Relaxed surfaces of BaMg2V2O8 (I41/acd)

Miller indices refer to the conventional cell with roughly a = 12.4 Å, c = 8.5 Å. A slab's termination, or an adsorbate's site, needn't be the most stable one. Unless it was free, the lattice is the bulk crystal's, which may come from another functional.

A (101) slab with H added as an adsorbate (8 Ba, 1 H, 16 Mg, 64 O and 16 V atoms, net moment 1 μB), relaxed in r2SCAN+U with the first 30 atoms held:
105
Lattice="9.7439 0 0 1.8352 9.5695 0 0 0 30.3582" pbc="T T F"
O 9.504 1.008 6.824
O 1.344 5.291 7.296
O 8.805 8.688 7.263
Mg 10.079 7.145 7.406
Ba 9.105 3.353 7.9
O 2.019 0.23 8.128
O 4.067 4.711 8.103
O 6.467 6.633 8.075
V 0.322 0.26 8.18
O 6.666 1.807 8.376
O 1.66 8.139 8.442
V 6.369 0.065 8.526
V 2.412 4.727 8.538
Mg 5.544 3.506 8.668
O 6.528 9.541 8.697
O 9.1 6.3 8.882
O 1.994 3.085 9
Mg 3.326 1.342 9.129
O 7.108 4.389 9.344
V 7.419 6.1 9.284
Ba 4.366 7.52 9.442
O 9.593 1.313 9.47
O 2.201 5.798 9.84
O 8.93 9.009 10.017
Mg 10.502 7.334 10.125
O 4.613 2.648 10.164
O 6.905 6.911 10.743
O 2.55 0.681 10.822
Mg 1.119 2.26 10.751
O 9.44 3.742 10.887
Ba 7.328 1.984 11.23
O 4.571 5.119 11.505
O 1.929 8.278 11.514
V 4.213 3.474 11.654
O 9.562 6.442 11.731
Mg 8.217 8.158 11.808
O 2.533 3.289 12.012
O 4.963 0.062 12.12
V 9.112 4.817 12.164
O 4.721 7.879 12.246
V 5.107 9.533 12.216
O 9.965 1.399 12.408
Mg 6.032 6.291 12.478
O 7.432 4.664 12.578
O 9.566 9.371 12.814
V 11.269 9.355 12.768
O 5.227 2.884 12.879
Ba 2.447 6.069 13.038
O 10.096 4.321 13.451
O 2.759 0.808 13.636
O 7.518 7.366 13.642
Mg 1.49 2.582 13.65
Mg 6.414 3.963 14.222
O 5.137 5.688 14.215
O 2.203 8.753 14.241
O 7.594 2.266 14.473
Ba 5.502 0.509 14.74
O 2.714 3.602 14.955
V 8.17 6.793 15.143
O 9.868 6.802 15.124
O 0.497 1.874 15.3
Mg 1.874 0.236 15.385
O 7.648 5.174 15.48
V 4.592 6.515 15.645
O 4.97 8.168 15.605
V 8.574 1.731 15.747
O 2.9 6.437 15.677
O 5.393 3.23 15.863
O 8.078 0.11 16.149
Mg 1.545 7.943 16.101
V 3.696 3 16.197
O 3.377 1.336 16.306
O 7.751 7.898 16.377
Ba 10.374 4.608 16.596
O 8.289 2.796 17.05
Mg 6.766 4.244 17.102
O 5.247 5.829 17.088
O 2.809 9.257 17.11
O 3.23 3.786 17.653
Mg 8.903 8.925 17.736
O 10.882 6.982 17.942
O 5.671 0.812 18.041
O 7.936 5.286 18.348
Ba 5.446 8.675 18.295
V 0.497 0.162 18.727
O 5.941 3.471 18.912
Mg 4.661 5.09 18.859
O 8.516 0.137 19.015
O 1.03 1.756 19.096
O 10.559 4.571 19.274
O 8.055 7.994 19.349
V 5.476 1.845 19.388
Mg 2.356 3.267 19.372
V 1.586 6.235 19.472
V 7.525 6.322 19.64
O 5.834 6.437 19.714
O 3.097 8.658 19.714
O 3.847 1.895 19.829
Ba 8.565 3.153 19.915
O 3.079 5.398 19.881
Mg 9.32 8.947 20.485
O 6.527 1.215 20.611
O 10.377 7.234 20.876
O 8.13 5.602 21.017
H 9.716 6.599 21.217

A (101) slab with H added as an adsorbate (8 Ba, 1 H, 16 Mg, 64 O and 16 V atoms, net moment 1 μB), relaxed in r2SCAN+U with the first 30 atoms held:
105
Lattice="9.7439 0 0 1.8352 9.5695 0 0 0 30.3582" pbc="T T F"
O 9.504 1.008 6.824
O 1.344 5.291 7.296
O 8.805 8.688 7.263
Mg 10.079 7.145 7.406
Ba 9.105 3.353 7.9
O 2.019 0.23 8.128
O 4.067 4.711 8.103
O 6.467 6.633 8.075
V 0.322 0.26 8.18
O 6.666 1.807 8.376
O 1.66 8.139 8.442
V 6.369 0.065 8.526
V 2.412 4.727 8.538
Mg 5.544 3.506 8.668
O 6.528 9.541 8.697
O 9.1 6.3 8.882
O 1.994 3.085 9
Mg 3.326 1.342 9.129
O 7.108 4.389 9.344
V 7.419 6.1 9.284
Ba 4.366 7.52 9.442
O 9.593 1.313 9.47
O 2.201 5.798 9.84
O 8.93 9.009 10.017
Mg 10.502 7.334 10.125
O 4.613 2.648 10.164
O 6.905 6.911 10.743
O 2.55 0.681 10.822
Mg 1.119 2.26 10.751
O 9.44 3.742 10.887
Ba 7.32 1.978 11.249
O 4.561 5.132 11.505
O 1.946 8.265 11.508
V 4.205 3.484 11.648
O 9.566 6.436 11.731
Mg 8.214 8.16 11.803
O 2.527 3.293 12.016
O 4.966 0.075 12.134
V 9.111 4.814 12.162
V 5.11 9.549 12.225
O 4.73 7.896 12.258
O 9.97 1.392 12.403
Mg 6.03 6.294 12.469
O 7.427 4.662 12.567
O 9.583 9.349 12.806
V 11.281 9.344 12.757
O 5.207 2.901 12.88
Ba 2.442 6.065 13.07
O 10.087 4.307 13.454
O 7.521 7.357 13.614
O 2.766 0.826 13.654
Mg 1.486 2.58 13.652
Mg 6.418 3.958 14.209
O 5.145 5.722 14.22
O 2.221 8.747 14.235
O 7.556 2.224 14.403
Ba 5.45 0.481 14.797
O 2.695 3.649 14.978
O 9.905 6.755 15.048
V 8.204 6.761 15.089
O 0.474 1.871 15.292
Mg 1.874 0.245 15.398
O 7.679 5.144 15.451
O 5.015 8.222 15.611
V 8.533 1.711 15.691
O 2.947 6.47 15.736
V 4.638 6.569 15.65
O 5.376 3.256 15.846
O 8.084 0.086 16.121
Mg 1.522 7.941 16.054
V 3.695 3.071 16.214
O 7.789 7.844 16.33
O 3.33 1.426 16.363
Ba 10.306 4.553 16.599
O 8.193 2.769 16.972
Mg 6.788 4.282 17.108
O 5.364 5.876 17.063
O 2.834 9.178 17.123
O 3.293 3.912 17.699
Mg 8.941 8.804 17.713
O 10.567 7.068 17.847
O 5.705 0.802 17.976
O 8.122 5.168 18.356
O 0.798 2.12 18.515
Ba 5.383 8.6 18.46
V 0.481 0.409 18.581
Mg 4.587 5.228 18.764
O 5.898 3.481 18.879
O 8.542 0.216 18.979
Mg 2.361 3.021 19.169
O 3.179 6.561 19.225
V 5.479 1.831 19.303
V 1.506 6.441 19.342
O 8.011 8.031 19.341
O 1.23 4.707 19.481
V 7.569 6.273 19.6
O 3.822 1.814 19.74
O 5.864 6.34 19.814
O 3.254 9.446 19.802
Ba 8.538 3.125 19.912
Mg 9.336 8.95 20.416
O 6.546 1.256 20.541
O 10.535 7.329 20.628
O 8.36 5.512 21.122
H 9.201 5.972 21.296

A (101) slab with H added as an adsorbate (8 Ba, 1 H, 16 Mg, 64 O and 16 V atoms, net moment 1 μB), relaxed in r2SCAN+U with the first 30 atoms held:
105
Lattice="9.7439 0 0 1.8352 9.5695 0 0 0 30.3582" pbc="T T F"
O 9.504 1.008 6.824
O 1.344 5.291 7.296
O 8.805 8.688 7.263
Mg 10.079 7.145 7.406
Ba 9.105 3.353 7.9
O 2.019 0.23 8.128
O 4.067 4.711 8.103
O 6.467 6.633 8.075
V 0.322 0.26 8.18
O 6.666 1.807 8.376
O 1.66 8.139 8.442
V 6.369 0.065 8.526
V 2.412 4.727 8.538
Mg 5.544 3.506 8.668
O 6.528 9.541 8.697
O 9.1 6.3 8.882
O 1.994 3.085 9
Mg 3.326 1.342 9.129
O 7.108 4.389 9.344
V 7.419 6.1 9.284
Ba 4.366 7.52 9.442
O 9.593 1.313 9.47
O 2.201 5.798 9.84
O 8.93 9.009 10.017
Mg 10.502 7.334 10.125
O 4.613 2.648 10.164
O 6.905 6.911 10.743
O 2.55 0.681 10.822
Mg 1.119 2.26 10.751
O 9.44 3.742 10.887
Ba 7.319 1.98 11.246
O 4.562 5.131 11.5
O 1.944 8.268 11.502
V 4.204 3.484 11.647
O 9.567 6.436 11.731
Mg 8.215 8.16 11.805
O 2.526 3.294 12.018
O 4.963 0.071 12.137
V 9.112 4.813 12.163
V 5.107 9.548 12.226
O 4.728 7.895 12.258
O 9.97 1.394 12.402
Mg 6.031 6.293 12.465
O 7.428 4.663 12.567
V 11.278 9.346 12.752
O 9.578 9.353 12.803
O 5.207 2.901 12.879
Ba 2.44 6.069 13.059
O 10.09 4.308 13.455
O 7.527 7.354 13.626
O 2.763 0.823 13.656
Mg 1.486 2.578 13.651
Mg 6.414 3.961 14.208
O 5.146 5.71 14.205
O 2.215 8.743 14.224
O 7.552 2.239 14.408
Ba 5.455 0.473 14.793
O 2.694 3.635 14.991
V 8.207 6.759 15.104
O 9.907 6.755 15.066
O 0.47 1.872 15.289
Mg 1.864 0.235 15.401
O 7.686 5.14 15.461
V 4.638 6.563 15.631
O 5.021 8.214 15.594
V 8.531 1.722 15.691
O 2.948 6.46 15.721
O 5.375 3.244 15.849
O 8.067 0.101 16.112
Mg 1.539 7.95 16.062
V 3.697 3.057 16.223
O 3.339 1.412 16.371
O 7.788 7.837 16.351
Ba 10.331 4.549 16.609
O 8.218 2.785 16.984
O 5.367 5.859 17.032
Mg 6.786 4.269 17.106
O 2.834 9.163 17.096
O 3.291 3.908 17.707
Mg 8.942 8.789 17.724
O 10.554 7.052 17.853
O 5.671 0.741 18.027
O 8.043 5.22 18.397
Ba 5.312 8.63 18.434
V 0.415 0.475 18.546
O 0.861 2.158 18.575
Mg 4.578 5.215 18.711
O 8.47 0.205 18.924
O 5.902 3.455 18.869
Mg 2.396 3.065 19.23
O 3.219 6.607 19.159
V 5.488 1.814 19.33
V 1.544 6.479 19.341
O 8.069 7.96 19.419
O 1.267 4.752 19.547
O 5.861 6.325 19.738
V 7.561 6.28 19.678
O 3.836 1.819 19.781
Ba 8.555 3.192 19.975
O 3.192 9.481 20.062
H 2.805 8.674 20.444
Mg 9.387 8.971 20.436
O 6.556 1.249 20.572
O 10.752 7.496 20.603
O 8.136 5.552 21.041

A (101) slab with H added as an adsorbate (8 Ba, 1 H, 16 Mg, 64 O and 16 V atoms, net moment 1 μB), relaxed in r2SCAN+U with the first 30 atoms held:
105
Lattice="9.7439 0 0 1.8352 9.5695 0 0 0 30.3582" pbc="T T F"
O 9.504 1.008 6.824
O 1.344 5.291 7.296
O 8.805 8.688 7.263
Mg 10.079 7.145 7.406
Ba 9.105 3.353 7.9
O 2.019 0.23 8.128
O 4.067 4.711 8.103
O 6.467 6.633 8.075
V 0.322 0.26 8.18
O 6.666 1.807 8.376
O 1.66 8.139 8.442
V 6.369 0.065 8.526
V 2.412 4.727 8.538
Mg 5.544 3.506 8.668
O 6.528 9.541 8.697
O 9.1 6.3 8.882
O 1.994 3.085 9
Mg 3.326 1.342 9.129
O 7.108 4.389 9.344
V 7.419 6.1 9.284
Ba 4.366 7.52 9.442
O 9.593 1.313 9.47
O 2.201 5.798 9.84
O 8.93 9.009 10.017
Mg 10.502 7.334 10.125
O 4.613 2.648 10.164
O 6.905 6.911 10.743
O 2.55 0.681 10.822
Mg 1.119 2.26 10.751
O 9.44 3.742 10.887
Ba 7.324 1.984 11.233
O 4.567 5.123 11.499
O 1.933 8.278 11.504
V 4.213 3.477 11.653
O 9.565 6.438 11.731
Mg 8.213 8.159 11.806
O 2.534 3.291 12.019
O 4.965 0.07 12.127
V 9.114 4.814 12.165
V 5.109 9.543 12.223
O 4.724 7.889 12.251
O 9.966 1.4 12.407
Mg 6.028 6.291 12.47
O 7.432 4.663 12.574
O 9.568 9.365 12.81
V 11.27 9.354 12.758
O 5.226 2.892 12.879
Ba 2.438 6.069 13.035
O 10.098 4.31 13.45
O 2.762 0.821 13.645
O 7.506 7.362 13.627
Mg 1.49 2.58 13.657
Mg 6.424 3.96 14.218
O 5.126 5.688 14.201
O 2.21 8.749 14.226
O 7.591 2.255 14.465
Ba 5.515 0.495 14.768
O 2.713 3.615 14.982
O 9.879 6.773 15.042
V 8.183 6.774 15.11
O 0.503 1.871 15.311
Mg 1.872 0.233 15.385
O 7.663 5.157 15.469
V 4.6 6.534 15.623
O 4.993 8.184 15.567
V 8.572 1.735 15.748
O 2.905 6.445 15.703
O 5.389 3.238 15.857
Mg 11.257 7.944 16.047
O 8.098 0.114 16.152
V 3.708 3.029 16.215
O 3.37 1.371 16.344
O 7.787 7.868 16.358
Ba 10.367 4.609 16.616
O 8.277 2.814 17.036
O 5.299 5.844 17.039
Mg 6.791 4.27 17.114
O 2.822 9.164 17.093
O 3.277 3.86 17.691
O 10.552 7.111 17.838
Mg 9.032 8.74 17.761
O 5.788 0.782 18.023
Ba 5.526 8.689 18.246
O 7.989 5.278 18.387
V 0.52 0.205 18.663
O 0.918 1.871 18.776
Mg 4.588 5.13 18.758
O 5.914 3.484 18.881
O 8.571 0.126 19.056
Mg 2.352 3.054 19.235
V 5.52 1.831 19.335
O 1.062 4.588 19.379
O 8.04 7.975 19.414
V 1.24 6.441 19.457
O 3.858 1.802 19.724
O 3.126 6.125 19.656
V 7.486 6.298 19.682
O 5.787 6.429 19.67
O 3.298 8.973 19.748
Ba 8.607 3.192 19.928
H 3.505 6.935 20.034
Mg 9.311 8.967 20.519
O 6.551 1.257 20.596
O 10.441 7.337 20.783
O 7.983 5.512 21.039

A (101) slab with H added as an adsorbate (8 Ba, 1 H, 16 Mg, 64 O and 16 V atoms, net moment 1 μB), relaxed in r2SCAN+U with the first 30 atoms held:
105
Lattice="9.7439 0 0 1.8352 9.5695 0 0 0 30.3582" pbc="T T F"
O 9.504 1.008 6.824
O 1.344 5.291 7.296
O 8.805 8.688 7.263
Mg 10.079 7.145 7.406
Ba 9.105 3.353 7.9
O 2.019 0.23 8.128
O 4.067 4.711 8.103
O 6.467 6.633 8.075
V 0.322 0.26 8.18
O 6.666 1.807 8.376
O 1.66 8.139 8.442
V 6.369 0.065 8.526
V 2.412 4.727 8.538
Mg 5.544 3.506 8.668
O 6.528 9.541 8.697
O 9.1 6.3 8.882
O 1.994 3.085 9
Mg 3.326 1.342 9.129
O 7.108 4.389 9.344
V 7.419 6.1 9.284
Ba 4.366 7.52 9.442
O 9.593 1.313 9.47
O 2.201 5.798 9.84
O 8.93 9.009 10.017
Mg 10.502 7.334 10.125
O 4.613 2.648 10.164
O 6.905 6.911 10.743
O 2.55 0.681 10.822
Mg 1.119 2.26 10.751
O 9.44 3.742 10.887
Ba 7.319 1.98 11.247
O 4.563 5.13 11.498
O 1.945 8.269 11.501
V 4.206 3.484 11.647
O 9.566 6.436 11.732
Mg 8.216 8.159 11.806
O 2.527 3.296 12.017
O 4.967 0.072 12.132
V 9.111 4.813 12.163
V 5.112 9.547 12.223
O 4.73 7.895 12.256
O 9.97 1.395 12.402
Mg 6.031 6.292 12.467
O 7.428 4.663 12.57
V 11.28 9.347 12.751
O 9.58 9.351 12.805
O 5.208 2.9 12.878
Ba 2.437 6.064 13.054
O 10.088 4.308 13.454
O 2.768 0.828 13.649
O 7.523 7.359 13.63
Mg 1.488 2.582 13.653
Mg 6.415 3.958 14.212
O 5.138 5.701 14.202
O 2.218 8.747 14.224
O 7.556 2.228 14.4
Ba 5.462 0.481 14.791
O 2.691 3.634 14.991
V 8.202 6.768 15.111
O 9.9 6.755 15.062
O 0.478 1.876 15.295
Mg 1.881 0.235 15.385
O 7.671 5.153 15.464
V 4.628 6.554 15.626
O 5.023 8.202 15.576
V 8.538 1.731 15.691
O 2.937 6.458 15.713
O 5.37 3.248 15.851
Mg 1.531 7.943 16.043
O 8.103 0.11 16.146
V 3.692 3.055 16.225
O 3.343 1.405 16.361
O 7.798 7.857 16.357
Ba 10.321 4.55 16.63
O 8.203 2.802 16.963
O 5.346 5.861 17.038
Mg 6.774 4.28 17.116
O 2.868 9.146 17.087
O 3.27 3.895 17.708
Mg 8.968 8.81 17.749
O 10.554 7.116 17.852
O 5.684 0.754 18.037
O 8.045 5.224 18.392
Ba 5.395 8.619 18.38
V 0.392 0.399 18.5
O 0.778 2.142 18.613
Mg 4.563 5.208 18.73
O 5.889 3.469 18.871
O 8.455 0.296 19.004
Mg 2.334 3.034 19.213
O 3.2 6.596 19.178
V 5.467 1.829 19.338
V 1.52 6.491 19.34
O 8.075 7.962 19.421
O 1.229 4.766 19.505
O 5.866 6.327 19.731
V 7.566 6.276 19.681
O 3.813 1.832 19.761
O 3.284 9.405 19.916
Ba 8.542 3.155 19.965
H 2.945 8.579 20.296
Mg 9.355 8.994 20.467
O 6.499 1.263 20.604
O 10.725 7.501 20.6
O 8.135 5.543 21.04

A (101) slab with H added as an adsorbate (8 Ba, 1 H, 16 Mg, 64 O and 16 V atoms, net moment 1 μB), relaxed in r2SCAN+U with the first 30 atoms held:
105
Lattice="9.7439 0 0 1.8352 9.5695 0 0 0 30.3582" pbc="T T F"
O 9.504 1.008 6.824
O 1.344 5.291 7.296
O 8.805 8.688 7.263
Mg 10.079 7.145 7.406
Ba 9.105 3.353 7.9
O 2.019 0.23 8.128
O 4.067 4.711 8.103
O 6.467 6.633 8.075
V 0.322 0.26 8.18
O 6.666 1.807 8.376
O 1.66 8.139 8.442
V 6.369 0.065 8.526
V 2.412 4.727 8.538
Mg 5.544 3.506 8.668
O 6.528 9.541 8.697
O 9.1 6.3 8.882
O 1.994 3.085 9
Mg 3.326 1.342 9.129
O 7.108 4.389 9.344
V 7.419 6.1 9.284
Ba 4.366 7.52 9.442
O 9.593 1.313 9.47
O 2.201 5.798 9.84
O 8.93 9.009 10.017
Mg 10.502 7.334 10.125
O 4.613 2.648 10.164
O 6.905 6.911 10.743
O 2.55 0.681 10.822
Mg 1.119 2.26 10.751
O 9.44 3.742 10.887
Ba 7.324 1.985 11.234
O 4.568 5.124 11.498
O 1.932 8.279 11.505
V 4.213 3.478 11.653
O 9.565 6.439 11.731
Mg 8.213 8.159 11.806
O 2.535 3.291 12.019
O 4.965 0.07 12.126
V 9.115 4.814 12.165
V 5.109 9.543 12.223
O 4.724 7.89 12.25
O 9.967 1.4 12.406
Mg 6.028 6.292 12.471
O 7.433 4.664 12.575
O 9.568 9.367 12.81
V 11.27 9.355 12.758
O 5.227 2.893 12.879
Ba 2.44 6.071 13.036
O 10.099 4.312 13.45
O 2.764 0.822 13.646
O 7.508 7.363 13.627
Mg 1.492 2.581 13.658
Mg 6.426 3.962 14.22
O 5.128 5.69 14.202
O 2.21 8.751 14.226
O 7.592 2.257 14.462
Ba 5.517 0.498 14.767
O 2.717 3.615 14.983
O 9.88 6.774 15.043
V 8.185 6.777 15.111
O 0.504 1.873 15.312
Mg 1.873 0.235 15.386
O 7.663 5.162 15.47
V 4.601 6.537 15.624
O 4.995 8.186 15.566
V 8.573 1.739 15.747
O 2.907 6.449 15.701
O 5.392 3.239 15.859
Mg 11.257 7.945 16.049
O 8.099 0.119 16.151
V 3.711 3.03 16.217
O 3.376 1.371 16.348
O 7.787 7.873 16.357
Ba 10.371 4.608 16.62
O 8.275 2.817 17.034
O 5.299 5.85 17.042
Mg 6.791 4.277 17.118
O 2.826 9.163 17.095
O 3.281 3.862 17.692
O 10.545 7.116 17.836
Mg 9.036 8.745 17.761
O 5.795 0.786 18.024
Ba 5.533 8.694 18.246
O 7.998 5.28 18.39
V 0.526 0.218 18.659
O 0.917 1.887 18.752
Mg 4.579 5.144 18.762
O 5.912 3.489 18.882
O 8.578 0.135 19.056
Mg 2.358 3.05 19.235
V 5.524 1.836 19.335
O 1.083 4.59 19.397
O 8.041 7.983 19.416
V 1.239 6.449 19.458
O 3.13 6.18 19.632
O 3.863 1.8 19.724
V 7.493 6.304 19.684
O 5.796 6.426 19.673
O 3.314 9.003 19.75
Ba 8.613 3.2 19.934
H 3.49 7.009 19.985
Mg 9.316 8.976 20.518
O 6.559 1.265 20.595
O 10.447 7.348 20.785
O 7.992 5.521 21.042

A (101) slab (8 Ba, 16 Mg, 64 O and 16 V atoms), relaxed in r2SCAN+U with the first 30 atoms held:
104
Lattice="9.7439 0 0 1.8352 9.5695 0 0 0 30.3582" pbc="T T F"
O 9.504 1.008 6.824
O 1.344 5.291 7.296
O 8.805 8.688 7.263
Mg 10.079 7.145 7.406
Ba 9.105 3.353 7.9
O 2.019 0.23 8.128
O 4.067 4.711 8.103
O 6.467 6.633 8.075
V 0.322 0.26 8.18
O 6.666 1.807 8.376
O 1.66 8.139 8.442
V 6.369 0.065 8.526
V 2.412 4.727 8.538
Mg 5.544 3.506 8.668
O 6.528 9.541 8.697
O 9.1 6.3 8.882
O 1.994 3.085 9
Mg 3.326 1.342 9.129
O 7.108 4.389 9.344
V 7.419 6.1 9.284
Ba 4.366 7.52 9.442
O 9.593 1.313 9.47
O 2.201 5.798 9.84
O 8.93 9.009 10.017
Mg 10.502 7.334 10.125
O 4.613 2.648 10.164
O 6.905 6.911 10.743
O 2.55 0.681 10.822
Mg 1.119 2.26 10.751
O 9.44 3.742 10.887
Ba 7.317 1.977 11.25
O 4.56 5.132 11.499
O 1.946 8.267 11.507
V 4.204 3.485 11.646
O 9.565 6.436 11.73
Mg 8.214 8.159 11.806
O 2.525 3.295 12.016
O 4.968 0.075 12.136
V 9.109 4.813 12.162
V 5.112 9.55 12.225
O 4.73 7.897 12.257
O 9.968 1.393 12.401
Mg 6.029 6.293 12.466
O 7.426 4.664 12.567
O 9.582 9.348 12.805
V 11.28 9.345 12.757
O 5.207 2.903 12.877
Ba 2.436 6.064 13.06
O 10.086 4.308 13.453
Mg 1.483 2.58 13.65
O 7.519 7.358 13.624
O 2.764 0.826 13.652
Mg 6.416 3.955 14.206
O 5.137 5.714 14.207
O 2.219 8.749 14.234
O 7.555 2.225 14.403
Ba 5.457 0.47 14.806
O 2.691 3.638 14.981
V 8.203 6.759 15.1
O 9.902 6.754 15.05
O 0.472 1.873 15.291
Mg 1.869 0.244 15.392
O 7.678 5.142 15.455
V 4.627 6.561 15.634
O 5.009 8.214 15.604
V 8.532 1.721 15.694
O 2.936 6.465 15.725
O 5.373 3.243 15.841
O 8.081 0.098 16.128
Mg 11.265 7.948 16.051
V 3.695 3.056 16.212
O 3.337 1.41 16.36
O 7.794 7.835 16.351
Ba 10.323 4.555 16.612
O 8.2 2.793 16.968
O 5.354 5.854 17.033
Mg 6.78 4.277 17.103
O 2.831 9.196 17.122
O 3.287 3.893 17.696
Mg 8.978 8.767 17.731
O 10.546 7.096 17.84
O 5.704 0.739 18.012
O 8.049 5.224 18.388
Ba 5.359 8.595 18.428
O 0.788 2.153 18.51
V 0.478 0.441 18.577
Mg 4.569 5.2 18.723
O 5.903 3.453 18.858
O 8.543 0.239 18.976
Mg 2.357 3.029 19.188
O 3.206 6.573 19.153
V 5.488 1.81 19.313
V 1.53 6.473 19.33
O 8.075 7.968 19.416
O 1.239 4.731 19.483
O 3.83 1.816 19.743
O 5.878 6.313 19.726
V 7.575 6.279 19.676
O 3.263 9.483 19.792
Ba 8.538 3.186 19.961
Mg 9.4 8.961 20.451
O 6.554 1.248 20.558
O 10.673 7.419 20.594
O 8.133 5.531 21.034
